Relaxed structures: amorphous SiO2/HfO2 with an oxide layer of 50% Eu and 50% Sr

Each slab has the added oxide between SiO2 below and HfO2 above. Learned potentials melted, quenched and relaxed it. DFT then relaxed only its middle, for up to 12 steps.

A slab (Eu4Hf24O106Si24Sr4), relaxed in r2SCAN:
162
Lattice="10.5 0 0 0 10.5 0 0 0 29" pbc="T T F"
O 5.676 0.878 5.006
O 5.989 3.707 5.138
O 4.788 8.552 5.222
O 7.83 5.786 5.413
O 5.156 6.067 5.768
Si 5.198 10.013 5.825
Si 5.959 2.256 5.888
Si 6.423 5.077 5.914
O -0.001 6.681 5.861
O 2.629 6.923 5.9
Si 4.192 7.309 6.128
O 2.158 2.069 6.282
O 1.403 4.589 6.277
Si 8.938 6.659 6.268
O 8.448 8.192 6.261
O 8.978 0.225 6.496
O 7.445 2.252 6.511
O 3.774 10.405 6.494
Si 1.363 6.176 6.601
O 10.113 2.678 6.804
O 6.44 9.789 6.846
O 4.737 2.256 6.988
Si 1.163 3.161 6.964
Si 3.377 1.341 7.078
Si 8.837 1.728 7.108
Si 8.029 9.513 7.054
O 6.666 4.734 7.508
O 4.245 7.67 7.725
O 8.926 6.031 7.779
O 1.363 6.406 8.228
O 6.693 7.176 8.349
O 1.645 3.34 8.519
Si 7.486 5.762 8.462
O 2.813 1.052 8.575
O 8.643 1.626 8.716
O 8.263 9.516 8.664
Si 5.213 7.354 8.966
Si 2.389 2.373 9.582
Si 8.216 0.362 9.673
O 4.744 6.082 9.846
Si 0.887 6.231 9.789
O 10.357 4.985 9.851
O 5.303 8.676 9.864
O 7.777 5.192 9.977
Sr 1.549 9.661 10.161
O 3.62 2.966 10.305
O 0.269 7.591 10.401
O 1.145 1.736 10.493
O 6.94 0.506 10.552
O 2.173 5.649 10.619
O 9.572 0.313 10.699
Si 9.13 4.646 10.817
O 9.216 3.025 11.061
Si 3.648 6.091 11.086
Si 4.475 8.963 11.23
O 3.646 10.309 11.21
Si 10.212 1.751 11.285
O 3.414 7.714 11.364
Sr 5.147 1.754 11.592
Sr 8.386 7.861 11.88
O 9.199 5.484 12.199
O 4.211 5.299 12.36
O 5.62 8.846 12.386
O 0.009 1.578 12.845
O 3.096 2.528 13.224
Si 5.272 9.541 13.843
O 5.54 0.655 13.887
Hf 3.456 4.238 13.902
O 8.539 7.269 14.278
Si 10.049 1.823 14.407
Eu 10.026 5.531 14.35
O 3.786 9.394 14.381
O 1.803 5.208 14.503
O 9.841 3.402 14.718
O 6.55 8.95 14.666
O 8.834 0.903 14.809
Eu 3.352 1.029 14.951
O 0.866 1.161 15.261
Si 7.501 7.813 15.412
O 4.126 3.379 15.502
O 3.711 6.639 15.665
Eu 6.993 0.48 15.889
Si 2.178 6.179 15.857
O 0.873 7.146 15.861
O 6.545 6.681 15.988
O 6.795 2.642 16.208
O 8.207 8.725 16.574
O 4.757 0.923 16.748
Si 0.866 1.003 16.924
O 2.297 0.279 17.167
Hf 5.153 2.971 17.205
O 2.22 5.292 17.195
Hf 4.957 6.844 17.294
O 0.471 2.504 17.368
O 5.557 8.802 17.506
Sr 8.558 3.348 17.606
O 5.513 4.923 17.621
O 10.304 0.087 17.784
Eu 0.721 8.409 17.834
O 10.146 5.056 18.035
O 7.027 0.242 18.148
O 3.031 8.305 18.095
Hf 4.174 10.03 18.209
O 3.218 3.027 18.296
Hf 1.372 3.984 18.386
Hf 7.573 8.677 18.547
O 6.75 6.911 18.805
O 6.46 3.041 18.93
O 9.324 7.74 18.888
O 4.385 6.383 19.336
O 4.721 1.114 19.513
Hf 6.154 5.095 19.574
O 1.209 7.073 19.581
O 8.75 1.958 19.659
Hf 10.351 0.777 19.825
Hf 6.918 1.228 19.81
O 1.355 2.043 19.84
Hf 9.911 6.01 19.754
Hf 3.339 2.345 20.145
Hf 3.068 7.577 20.055
O 1.009 4.597 20.247
O 8.146 4.893 20.162
O 4.352 9.221 20.157
O 1.047 9.728 20.234
O 8.063 9.859 20.232
O 4.546 3.998 20.375
O 2.873 0.603 21.852
O 6.373 0.606 21.853
O 9.865 0.607 21.854
O 2.874 5.852 21.852
O 6.371 5.856 21.851
O 9.865 5.856 21.852
O 2.877 3.327 22.044
O 6.378 3.329 22.049
O 9.877 3.331 22.049
O 2.878 8.577 22.045
O 6.378 8.58 22.05
O 9.876 8.581 22.049
Hf 1.127 4.443 22.336
Hf 4.627 4.444 22.336
Hf 8.126 4.446 22.339
Hf 1.128 9.693 22.337
Hf 4.628 9.694 22.337
Hf 8.126 9.697 22.341
Hf 2.877 1.857 23.436
Hf 6.377 1.859 23.439
Hf 9.876 1.86 23.439
Hf 2.878 7.106 23.434
Hf 6.378 7.107 23.438
Hf 9.876 7.11 23.437
O 1.124 0.564 23.806
O 4.628 0.564 23.809
O 8.123 0.567 23.813
O 1.124 5.814 23.804
O 4.627 5.813 23.808
O 8.122 5.816 23.811
O 1.13 3.005 23.863
O 4.625 3.006 23.863
O 8.128 3.009 23.865
O 1.13 8.255 23.862
O 4.627 8.255 23.863
O 8.129 8.258 23.865

A slab (Eu4Hf24O106Si24Sr4), relaxed in r2SCAN:
162
Lattice="10.5 0 0 0 10.5 0 0 0 29" pbc="T T F"
O 1.223 1.496 5.191
O 0.797 4.043 5.184
O 8.543 4.627 5.16
O 10.306 6.548 5.182
O 5.775 4.204 5.421
O 3.434 2.932 5.476
O 0.224 9.252 5.52
Si 10.056 5 5.665
Si 1.808 2.898 5.8
Si 1.114 0.074 5.973
Si 7.151 4.893 5.984
O 6.842 6.506 6.016
O 2.092 7.518 6.012
O 2.669 10.062 6.026
Si 0.482 7.724 6.064
O 4.549 8.046 6.322
Si 4.738 3.371 6.378
Si 3.081 8.616 6.66
Si 5.918 7.465 6.953
O 5.706 2.26 7.149
O 0.391 0.531 7.341
O 10.038 4.964 7.296
O 1.788 3.089 7.438
O 7.397 4.171 7.431
O 6.677 8.809 7.435
O 8.363 1.619 7.526
O 4.088 4.281 7.575
O 0.072 7.45 7.64
Si 7.131 2.637 7.915
Si 9.507 0.617 8.148
O 5.611 6.534 8.246
O 2.691 8.867 8.225
Si 2.647 4.184 8.31
O 1.87 5.605 8.3
Si 0.286 5.98 8.32
O 8.942 9.605 8.253
Si 7.537 9.067 8.781
O 7.288 2.674 9.53
O 9.665 1.194 9.649
O 6.921 10.316 9.632
O 7.32 7.756 9.748
O 2.99 3.794 9.804
Si 5.721 7.161 9.764
Si 3.078 8.912 9.811
O 10.233 5.752 9.863
O 4.646 8.339 9.892
O 3.235 0.049 10.096
Si 8.579 2.139 10.404
O 9.459 3.389 10.841
O 2.099 8.192 10.801
O 5.709 6.212 11.077
Si 6.674 0.242 11.19
Si 10.251 4.734 11.156
O 5.349 1.227 11.264
Si 3.754 0.849 11.374
Si 2.761 3.809 11.386
O 7.878 1.301 11.603
O 2.984 2.241 11.743
O 1.256 4.369 11.651
O 6.631 9.465 12.122
O 3.848 4.712 12.185
Sr 8.154 7.525 12.243
O 9.383 5.346 12.408
Si 4.893 5.978 12.549
O 3.704 10.387 12.684
O 4.284 7.32 13.137
Sr 1.852 8.226 13.207
Sr 5.83 2.833 13.422
O 5.978 5.373 13.596
O 1.332 0.3 13.697
O 9.916 8.269 13.83
O 8.409 3.239 14.002
Si 9.184 4.631 13.966
Si 2.858 0.381 14.079
Eu 5.522 9.344 14.191
O 3.578 1.814 14.399
O 0.229 4.715 14.52
O 7.449 8.157 14.502
O 6.284 0.809 14.571
Sr 0.6 2.261 14.995
O 8.568 5.761 14.955
Si 8.921 8.689 15.021
O 3.374 9.611 14.984
Eu 6.515 6.318 15.713
O 1.532 7.405 15.818
O 8.886 10.135 15.778
Hf 0.048 6.219 15.93
Eu 7.596 1.664 16.111
O 2.45 3.641 16.272
O 2.043 0.913 16.413
Hf 3.619 2.066 16.424
O 5.535 3.018 16.399
O 9.289 7.806 16.407
O 5.704 8.289 16.448
O 9.519 2.651 16.694
Eu 2.259 9.275 16.98
O 0.321 5.161 17.577
O 4.29 0.286 17.732
O 7.004 5.405 17.719
O 7.29 0.017 17.929
O 4.099 5.323 17.891
Hf 9.015 9.359 17.907
Hf 2.171 4.297 18.143
O 0.363 10.017 18.067
O 7.49 2.844 18.208
Hf 5.441 9.107 18.217
Hf 5.652 3.844 18.301
Hf 9.474 3.638 18.411
O 3.635 2.803 18.464
O 3.584 8.219 18.529
O 0.915 2.816 18.799
O 8.511 7.795 18.882
Hf 0.387 0.967 19.543
Hf 7.477 6.308 19.527
Hf 4.056 6.491 19.53
O 5.838 7.6 19.462
Hf 4.066 1.157 19.593
Hf 7.435 1.294 19.598
O 9.247 2.215 19.809
O 5.696 2.379 19.775
O 8.942 4.983 19.899
O 2.419 5.272 19.914
O 9.106 10.305 19.896
O 2.246 0.267 19.966
O 5.668 5.111 20.005
O 5.649 10.35 19.99
O 0.434 1.065 21.645
O 3.941 1.062 21.64
O 7.446 1.062 21.64
O 3.95 6.316 21.645
O 7.444 6.315 21.649
O 0.444 6.317 21.654
O 0.441 3.791 21.843
O 3.944 3.788 21.831
O 7.444 3.787 21.84
O 0.439 9.037 21.846
O 3.94 9.036 21.839
O 7.444 9.034 21.841
Hf 2.195 4.907 22.13
Hf 5.694 4.905 22.128
Hf 9.192 4.907 22.136
Hf 2.19 10.154 22.128
Hf 5.693 10.15 22.123
Hf 9.19 10.154 22.129
Hf 0.44 2.318 23.23
Hf 3.942 2.319 23.222
Hf 7.441 2.314 23.226
Hf 0.441 7.57 23.239
Hf 3.943 7.567 23.232
Hf 7.442 7.567 23.236
O 2.19 1.026 23.596
O 5.693 1.022 23.592
O 9.188 1.024 23.603
O 2.2 6.275 23.604
O 5.693 6.272 23.605
O 9.191 6.274 23.611
O 2.195 3.467 23.652
O 5.689 3.464 23.652
O 9.19 3.466 23.66
O 2.191 8.718 23.66
O 5.691 8.716 23.656
O 9.19 8.718 23.664

A slab (Eu4Hf24O106Si24Sr4), relaxed in r2SCAN:
162
Lattice="10.5 0 0 0 10.5 0 0 0 29" pbc="T T F"
O 4.267 8.167 5.109
O 4.216 2.88 5.237
O 5.078 5.465 5.163
O 3.462 0.288 5.352
O 9.48 2.924 5.549
O 1.594 2.156 5.631
O 6.843 3.628 5.601
O 1.657 8.867 5.748
Si 5.203 6.975 5.788
Si 3.172 1.799 5.908
Si 5.261 3.991 5.862
O 6.788 7.422 5.891
Si 3.259 9.254 5.859
O 10.28 0.239 5.984
O 8.656 5.58 6.072
O 9.494 8.159 6.12
Si 0.085 1.847 6.18
Si 8.335 3.964 6.176
Si 0.212 9.227 6.471
Si 8.275 7.118 6.552
O 4.516 6.729 7.228
O 3.715 9.208 7.43
O 3.427 1.845 7.519
O 4.916 3.97 7.475
O 0.013 2.103 7.782
O 8.313 3.641 7.757
O 0.502 9.185 8.09
O 8.092 7.309 8.172
Si 3.869 7.798 8.227
Si 4.4 2.756 8.448
Si 9.313 2.744 8.65
O 2.362 7.375 8.655
O 5.733 1.923 8.843
O 8.31 1.568 9.246
Si 1.111 8.2 9.209
O 10.435 7.136 9.517
O 4.767 7.808 9.528
O 3.557 3.477 9.639
Si 8.83 7.176 9.614
Si 6.936 2.076 9.918
O 9.966 3.537 9.87
O 7.021 3.607 10.381
O 8.401 8.491 10.507
O 1.577 8.991 10.546
O 8.553 5.912 10.637
O 0.508 0.909 10.907
Si 5.16 7.847 11.06
Si 3.366 4.014 11.162
O 5.829 9.29 11.2
O 6.683 1.246 11.313
O 2.898 5.589 11.366
O 6.083 6.601 11.441
Si 0.935 10.065 11.584
Eu 0.219 2.928 11.765
O 4.821 3.86 11.86
Hf 6.573 4.772 11.86
O 2.401 3.079 12.033
Si 9.266 5.737 12.134
O 3.95 7.833 12.142
Si 8.735 8.688 12.071
Si 6.322 10.442 12.177
O 10.208 9.241 12.346
O 0.254 5.373 12.462
Si 2.977 6.584 12.666
O 8.377 4.519 12.788
O 8.771 7.217 12.834
O 7.752 9.8 12.801
O 1.878 10.33 12.944
O 5.315 0.264 13.359
O 1.957 7.438 13.532
O 10.299 1.434 13.58
Sr 4.24 2.43 13.734
O 3.799 5.763 13.838
O 6.096 4.68 14.003
Si 1.053 0.591 14.189
Sr 3.828 9.142 14.32
Si 5.146 5.772 14.735
Sr -0.001 7.408 14.7
O 2.204 1.499 14.843
Eu 8.668 0.538 14.897
O 5.84 7.262 14.868
O 0.42 9.98 15.235
Sr 7.953 3.904 15.394
O 6.865 1.54 15.618
O 8.417 8.979 15.75
O 9.524 2.241 16.132
O 8.614 6.133 16.109
O 4.465 2.132 16.175
O 4.825 5.351 16.259
Hf 7.264 7.55 16.349
O 5.244 10.047 16.601
Si 5.667 1.174 16.65
Eu 2.435 2.239 16.902
Eu 10.093 9.452 17.524
O 0.473 7.273 17.568
O 0.705 0.986 17.805
O 0.286 4.139 17.894
O 8.244 4.09 17.95
O 2.859 4.246 17.956
O 5.814 7.46 17.958
O 3.158 7.638 17.973
O 3.127 0.388 18.073
O 8.577 0.525 18.091
Hf 9.62 2.35 18.097
Hf 4.13 5.763 18.091
O 8.408 7.686 18.126
O 6.035 1.476 18.235
Hf 9.658 5.851 18.153
Hf 4.296 9.296 18.327
O 5.504 4.964 19.206
Hf 7.225 0.527 19.537
Hf 1.669 7.562 19.488
O 0.686 9.321 19.452
Hf 1.749 0.657 19.594
Hf 1.615 4.078 19.595
Hf 7.155 4.136 19.592
Hf 7.088 7.784 19.6
O 5.858 9.469 19.557
O 0.414 2.399 19.78
O 0.425 5.91 19.762
O 8.118 2.344 20.009
O 2.909 2.379 20.043
O 3.012 5.905 19.987
O 8.157 5.862 19.954
O 3.123 9.276 20.065
O 8.28 9.32 20.113
O 1.831 0.602 21.683
O 7.081 0.599 21.684
O 1.831 4.1 21.685
O 7.078 4.101 21.685
O 1.831 7.601 21.683
O 7.081 7.597 21.683
O 4.358 0.601 21.884
O 9.611 0.598 21.883
O 4.359 4.104 21.884
O 9.609 4.095 21.884
O 4.36 7.601 21.882
O 9.609 7.598 21.881
Hf 8.498 2.346 22.169
Hf 3.248 2.352 22.168
Hf 8.498 5.848 22.168
Hf 3.247 5.853 22.169
Hf 8.499 9.349 22.168
Hf 3.248 9.35 22.168
Hf 0.587 0.596 23.271
Hf 5.834 0.599 23.271
Hf 0.584 4.096 23.271
Hf 5.833 4.101 23.272
Hf 0.584 7.597 23.27
Hf 5.836 7.599 23.27
O 1.882 2.348 23.641
O 7.129 2.349 23.64
O 1.882 5.851 23.642
O 7.133 5.852 23.643
O 1.882 9.348 23.641
O 7.131 9.352 23.64
O 9.941 2.346 23.696
O 4.688 2.353 23.696
O 9.942 5.847 23.693
O 4.691 5.853 23.695
O 4.69 9.349 23.695
O 9.941 9.347 23.695

A slab (Eu4Hf24O106Si24Sr4), relaxed in r2SCAN:
162
Lattice="10.5 0 0 0 10.5 0 0 0 29" pbc="T T F"
O 6.141 0.869 5.214
O 4.824 8.987 5.335
O 6.362 3.542 5.441
O 5.346 5.989 5.392
O 8.602 1.873 5.501
O 3.577 0.885 5.834
Si 7.016 2.098 5.841
Si 4.957 0.007 5.942
O 0.947 1.643 5.975
O 10.083 3.88 5.964
O 9.335 6.486 6.025
Si 5.143 7.518 6.002
O 1.465 5.712 6.068
Si 9.977 2.309 6.31
Si 5.979 4.816 6.37
Si 10.425 5.354 6.52
O 6.708 7.78 6.482
O 1.809 9.721 6.627
Si 2.174 0.802 6.655
Si 7.979 6.825 6.9
O 3.753 7.246 6.865
O 7.331 5.355 7.089
Si 2.366 6.455 7.219
O 6.782 2.084 7.453
O 5.356 10.391 7.54
O 5.014 4.557 7.651
O 1.222 7.476 7.764
O 9.706 1.882 7.856
Si 1.21 9.049 7.974
O 10.347 5.186 8.136
O 8.545 7.534 8.22
O 10.334 9.829 8.249
Si 6.513 0.741 8.31
O 2.41 1.189 8.251
O 2.702 5.34 8.346
O 7.905 10.429 8.329
Si 9.359 0.531 8.69
Si 4.13 4.897 8.967
O 2.178 9.372 9.234
Si 2.489 0.396 9.644
Si 10.377 4.87 9.712
O 6.143 1.278 9.81
O 4.62 6.237 9.768
Si 8.793 7.142 9.783
O 4.059 3.733 10.092
O 8.925 5.515 10.116
O 0.121 3.356 10.191
O 10.255 7.807 10.177
O 9.185 0.917 10.274
O 3.779 0.598 10.504
O 1.302 1.035 10.5
O 5.717 9.384 10.535
O 0.994 5.644 10.599
O 7.52 7.552 10.639
Si 5.311 0.412 10.957
O 2.585 7.643 10.979
Si 1.012 7.195 11.053
Si 0.97 2.42 11.231
Si 3.915 6.717 11.169
Si 6.412 8.323 11.527
Si 3.682 3.87 11.721
Si 9.314 0.789 11.906
O 2.254 3.101 11.911
Sr 7.186 3.486 12.045
O 3.351 5.447 11.978
O 5.163 7.318 12.013
O 9.773 9.776 12.19
O 10.461 1.924 12.401
O 5.495 0.746 12.474
O 0.564 7.443 12.594
O 4.841 3.493 12.728
O 8.095 1.306 12.785
O 7.005 8.796 12.897
O 8.162 5.267 13.291
Si 0.018 8.874 13.321
O 1.156 9.709 14.008
Eu 6.698 0.171 14.345
O 9.476 8.17 14.33
Eu 10.015 5.918 14.373
Eu 6.782 6.792 14.357
Sr 0.387 1.509 15.129
Sr 4.146 3.415 15.325
O 6.687 8.761 15.44
O 1.633 3.701 15.521
O 5.284 5.843 15.638
O 1.375 6.539 15.603
Sr 2.688 8.649 15.607
O 5.319 1.193 15.86
O 8.485 6.328 15.861
O 8.669 0.463 16.052
O 1.996 0.348 16.333
Eu 8.644 8.669 16.387
Hf 1.582 5.08 16.884
O 10.146 4.517 17.397
O 3.572 4.839 17.412
Hf 5.206 6.097 17.597
O 3.772 7.603 17.606
O 6.933 4.896 17.723
O 10.187 7.327 17.692
Hf 5.283 1.144 17.841
O 3.532 2.316 17.774
O 7.026 2.31 17.805
O 7.09 7.428 17.808
O 0.026 1.787 17.886
Hf 8.683 5.88 17.925
Hf 8.573 1 18.023
Hf 2.027 0.894 18.156
O 6.721 10.319 18.421
O 3.88 10.345 18.578
O 9.075 9.631 18.658
O 1.5 9.634 18.924
O 1.628 4.547 19.017
Hf 10.453 3.396 19.253
Hf 6.888 3.643 19.343
Hf 3.473 3.682 19.288
Hf 0.052 8.323 19.34
Hf 3.372 8.53 19.289
O 5.141 4.839 19.419
Hf 7.094 8.61 19.365
O 8.76 4.59 19.527
O 8.733 2.072 19.804
O 1.772 2.178 19.835
O 5.253 2.252 19.752
O 8.709 7.341 19.847
O 5.267 7.746 19.784
O 1.781 7.335 19.854
O 3.486 8.632 21.45
O 6.993 8.63 21.447
O 10.491 8.63 21.45
O 3.486 3.383 21.453
O 6.994 3.38 21.452
O 10.492 3.38 21.455
O 3.494 0.857 21.644
O 6.995 0.855 21.645
O 10.495 0.853 21.644
O 3.493 6.106 21.645
O 6.996 6.104 21.639
O 10.496 6.102 21.646
Hf 1.744 1.974 21.937
Hf 5.245 1.972 21.936
Hf 8.746 1.971 21.937
Hf 1.744 7.223 21.936
Hf 5.246 7.222 21.931
Hf 8.746 7.221 21.933
Hf 3.494 4.639 23.036
Hf 6.996 4.638 23.032
Hf 10.495 4.636 23.039
Hf 3.493 9.889 23.034
Hf 6.995 9.884 23.033
Hf 10.494 9.885 23.035
O 1.743 3.347 23.409
O 5.243 3.347 23.404
O 8.745 3.344 23.407
O 1.742 8.596 23.405
O 5.244 8.596 23.399
O 8.743 8.593 23.402
O 1.745 0.538 23.463
O 5.244 0.536 23.462
O 8.745 0.535 23.464
O 1.747 5.789 23.466
O 5.247 5.788 23.459
O 8.743 5.787 23.462

A slab (Eu4Hf24O106Si24Sr4), relaxed in r2SCAN:
162
Lattice="10.5 0 0 0 10.5 0 0 0 29" pbc="T T F"
O 1.266 4.502 5.343
O 9.204 5.132 5.52
O 0.423 7.21 5.452
O 2.024 1.841 5.669
O 6.231 4.824 5.708
O 1.295 9.807 5.736
O 7.524 7.031 5.777
Si 0.225 5.643 5.908
O 9.134 9.117 5.891
O 6.347 9.361 5.858
O 3.734 3.728 6.052
Si 7.704 5.474 6.114
Si 2.143 3.384 6.172
Si 0.193 8.676 6.176
Si 7.675 8.526 6.338
O 3.873 10.435 6.26
Si 2.305 0.413 6.402
Si 4.957 4.532 6.736
Si 5.14 9.681 6.933
O 4.251 5.845 7.375
O 0.579 5.734 7.501
O 1.551 3.405 7.714
O 7.866 5.01 7.663
O 4.654 8.32 7.672
O 0.396 8.59 7.768
O 2.048 0.667 7.986
O 5.615 3.677 7.953
O 7.579 8.41 7.964
O 5.914 10.472 8.135
O 7.849 2.363 8.402
Si 7.139 3.821 8.482
Si 4.088 7.032 8.462
Si 1.022 4.642 8.626
O 2.556 7.418 8.813
Si 7.001 9.549 8.958
Si 1.189 8.236 9.116
O 10.364 1.446 9.156
O 8.318 10.419 9.206
Si 1.298 0.702 9.406
Si 8.773 1.43 9.499
O 4.882 6.644 9.774
O 7.212 4.53 9.934
O 1.356 9.663 9.883
O 0.253 7.345 10.035
O 0.832 4.472 10.121
O 6.503 8.934 10.348
Sr 8.553 7.067 10.487
O 2.129 1.466 10.561
O 4.364 0.006 10.674
O 8.6 1.636 11.096
Si 4.589 6.604 11.399
Si 5.408 9.527 11.497
Si 3.271 0.85 11.579
Si 6.879 4.534 11.553
O 3.141 6.076 11.765
O 5.923 5.815 11.878
O 6.306 3.17 11.98
O 4.711 8.128 11.982
O 8.347 5.029 12.103
Sr 1.828 3.931 12.446
O 3.691 2.099 12.473
Si 9.006 1.046 12.594
O 9.145 9.895 12.599
O 2.828 10.156 12.644
O 6.065 10.344 12.658
O 0.039 1.635 12.852
O 0.175 5.778 13.032
O 8.556 7.4 13.042
Si 9.105 5.825 13.328
Eu 1.883 7.227 13.4
Eu 5.733 1.897 13.609
O 7.999 1.506 13.764
Si 9.047 8.813 13.834
Si 3.07 10.265 14.275
Si 0.505 1.571 14.45
O 2.75 5.55 14.423
O 10.428 8.269 14.548
O 1.891 0.771 14.724
O 0.75 3.125 14.816
O 8.643 5.317 14.778
O 2.88 8.758 14.833
O 4.444 0.342 14.93
O 9.94 0.596 15.142
O 5.64 4.582 15.057
O 8.025 9.183 15.051
O 6.427 2.129 15.793
Hf 3.803 4.856 15.906
Sr 5.311 8.423 15.905
Hf 8.092 0.873 15.992
Hf 7.257 4.375 16.148
O 3.742 2.916 16.33
Eu 9.072 7.18 16.359
O 8.775 2.767 16.542
O 7.045 6.516 16.648
Sr 1.008 9.796 16.669
Hf 0.418 3.599 16.779
Hf 4.757 1.377 16.87
O 6.378 10.343 17.082
O 0.669 1.706 17.23
O 1.999 4.866 17.188
O 4.173 6.352 17.175
O 9.55 5.155 17.352
O 3.289 0.088 17.538
O 9.121 0.083 17.664
O 6.3 4.372 17.92
O 10.123 8.09 18.013
O 2.248 7.977 18.526
O 5.816 1.828 18.609
Hf 2.641 6.082 18.713
Eu 6.085 6.665 18.743
Hf 9.916 1.62 18.834
O 4.893 8.65 18.795
O 0.36 3.39 18.898
O 7.527 8.488 19.107
Hf 6.257 10.177 19.147
Hf 3.149 9.571 19.23
Hf 9.32 9.237 19.339
O 8.434 3.031 19.414
Hf 9.66 4.884 19.36
Hf 6.567 3.385 19.56
O 0.6 0.197 19.673
O 4.296 5.727 19.802
O 0.875 5.843 19.799
O 8.069 0.435 19.874
O 7.801 5.569 19.851
O 4.489 0.354 19.964
O 2.666 4.362 21.449
O 9.666 4.357 21.449
O 2.661 9.608 21.449
O 6.17 4.354 21.452
O 6.167 9.605 21.454
O 9.658 9.608 21.452
O 2.664 6.884 21.634
O 6.163 6.878 21.642
O 9.662 6.882 21.639
O 2.666 1.632 21.65
O 6.167 1.629 21.657
O 9.664 1.633 21.653
Hf 0.913 0.518 21.938
Hf 4.414 0.518 21.945
Hf 7.915 0.515 21.945
Hf 0.913 5.767 21.927
Hf 4.412 5.765 21.932
Hf 7.913 5.763 21.932
Hf 2.667 3.104 23.035
Hf 6.168 3.1 23.039
Hf 9.668 3.103 23.037
Hf 2.663 8.348 23.028
Hf 6.165 8.346 23.032
Hf 9.662 8.347 23.031
O 0.915 4.393 23.4
O 4.414 4.391 23.404
O 7.918 4.391 23.407
O 0.909 9.637 23.403
O 4.409 9.636 23.407
O 7.912 9.635 23.412
O 7.918 1.95 23.473
O 0.917 1.952 23.466
O 4.416 1.952 23.471
O 0.914 7.197 23.454
O 4.411 7.196 23.458
O 7.913 7.194 23.459

A slab (Eu4Hf24O106Si24Sr4), relaxed in r2SCAN:
162
Lattice="10.5 0 0 0 10.5 0 0 0 29" pbc="T T F"
O 4.432 2.27 5.051
O 1.666 3.479 5.168
O 6.175 0.134 5.336
O 9.395 3.806 5.395
O 7.003 2.709 5.469
O 8.606 9.774 5.72
Si 5.783 1.675 5.778
Si 3.135 2.977 5.784
O 7.207 5.324 6.011
O 6.801 7.912 5.993
O 0.163 8.031 6.043
Si 0.353 3.848 6.119
Si 7.929 3.869 6.122
Si 7.053 9.508 6.162
O 0.58 0.2 6.276
O 3.737 4.37 6.349
O 2.503 6.864 6.496
Si 10.016 9.482 6.459
O 0.433 5.36 6.736
O 2.725 1.775 6.789
Si 6.63 6.561 6.898
Si 0.928 6.899 6.949
Si 3.577 5.791 7.095
O 5.041 6.431 7.186
Si 1.262 1.297 7.279
O 0.365 2.667 7.266
O 5.627 1.62 7.412
O 8.175 3.65 7.708
O 6.676 9.743 7.735
O 9.646 9.429 8.027
O 7.392 6.573 8.342
Si 6.426 0.661 8.47
O 2.892 5.455 8.526
O 0.65 7.372 8.504
O 1.536 0.612 8.708
O 7.923 1.244 8.733
Si 8.154 2.828 9.127
Si 10.194 8.466 9.209
O 5.35 0.548 9.621
O 6.832 3.35 9.946
O 5.029 5.372 9.926
Si 7.526 7.064 9.87
Si 3.402 5.222 10.071
O 8.982 7.798 10.061
Si 1.471 0.211 10.245
O 9.401 2.902 10.183
O 6.281 8.035 10.203
O 0.54 9.358 10.283
Si 6.24 4.646 10.72
O 2.982 10.435 10.731
O 3.271 3.728 10.79
O 7.436 5.74 10.833
Si 4.507 0.379 10.953
O 2.642 6.2 11.09
O 0.778 1.305 11.205
Si 9.814 2.025 11.541
Si 5.791 8.293 11.743
O 8.763 0.868 11.838
O 4.646 1.721 11.825
O 5.368 9.861 11.825
Si 4.127 3.24 12.103
O 5.555 4.122 12.13
O 4.482 7.497 12.177
Si 2.911 7.056 12.5
O 7.077 8.082 12.653
O 1.773 8.171 12.674
Sr 10.067 9.366 12.654
O 10.081 2.933 12.895
Sr 6.879 0.873 13.333
O 3.488 3.186 13.559
O 3.031 6.276 13.912
O 0.879 0.064 14.48
Si 9.59 3.07 14.484
O 8.493 9.693 14.511
O 5.237 9.78 14.514
O 8.331 2.118 14.791
O 9.385 4.628 14.85
Eu 6.92 8.287 14.81
Eu 2.347 1.729 14.989
Sr 4.529 4.983 15.152
Sr 1.638 8.152 15.153
O 0.228 2.536 15.605
O 6.947 6.204 15.615
Eu 9.654 0.28 15.931
Si 4.726 9.854 16.05
O 9.974 7.254 16.218
O 3.939 0.749 16.295
Hf 8.686 5.765 16.296
O 3.111 3.449 16.389
O 3.688 8.614 16.431
O 6.149 9.354 16.806
O 0.701 9.558 17.098
O 8.533 4.316 17.775
O 8.67 1.634 18.016
Eu 0.006 2.931 17.98
O 5.417 4.111 18.049
O 8.616 9.4 17.974
O 1.87 1.742 18.121
Hf 3.715 2.741 18.063
O 5.274 6.836 18.125
O 1.725 6.912 18.089
O 5.518 1.635 18.172
O 8.467 6.88 18.192
Hf 10.345 8.218 18.156
Hf 3.503 8.01 18.35
Hf 7.059 2.977 18.512
Hf 6.851 8.354 18.532
O 4.989 9.191 19.047
O 3.19 4.36 19.291
O 2.522 9.342 19.332
O 0.07 4.575 19.426
Hf 8.818 0.311 19.62
Hf 5.256 5.518 19.594
Hf 1.626 0.472 19.688
Hf 8.748 5.604 19.694
Hf 1.718 5.71 19.708
O 10.46 9.703 19.717
Hf 5.392 0.443 19.771
O 7.077 4.413 19.935
O 7.125 9.748 19.97
O 3.578 1.498 20.089
O 10.423 1.738 20.1
O 3.534 6.806 20.136
O 10.426 6.979 20.112
O 7.072 1.758 20.167
O 6.913 6.937 20.16
O 1.747 0.534 21.787
O 5.248 0.538 21.787
O 8.754 0.534 21.788
O 1.746 5.784 21.788
O 5.244 5.787 21.786
O 8.754 5.785 21.788
O 1.746 3.062 21.984
O 5.243 3.065 21.98
O 8.744 3.062 21.985
O 1.743 8.312 21.987
O 5.242 8.314 21.984
O 8.74 8.311 21.986
Hf 10.495 1.949 22.271
Hf 3.494 1.951 22.271
Hf 6.992 1.952 22.272
Hf 3.492 7.201 22.273
Hf 6.991 7.201 22.274
Hf 10.492 7.199 22.274
Hf 1.746 4.536 23.372
Hf 5.243 4.537 23.371
Hf 8.747 4.536 23.372
Hf 1.744 9.787 23.373
Hf 5.243 9.787 23.372
Hf 8.744 9.785 23.373
O 3.493 0.581 23.744
O 6.995 0.581 23.742
O 10.495 0.579 23.745
O 3.493 5.832 23.745
O 6.995 5.83 23.743
O 10.496 5.83 23.747
O 3.496 3.39 23.797
O 6.992 3.391 23.797
O 10.495 3.39 23.795
O 3.494 8.641 23.798
O 6.989 8.64 23.8
O 10.491 8.639 23.797
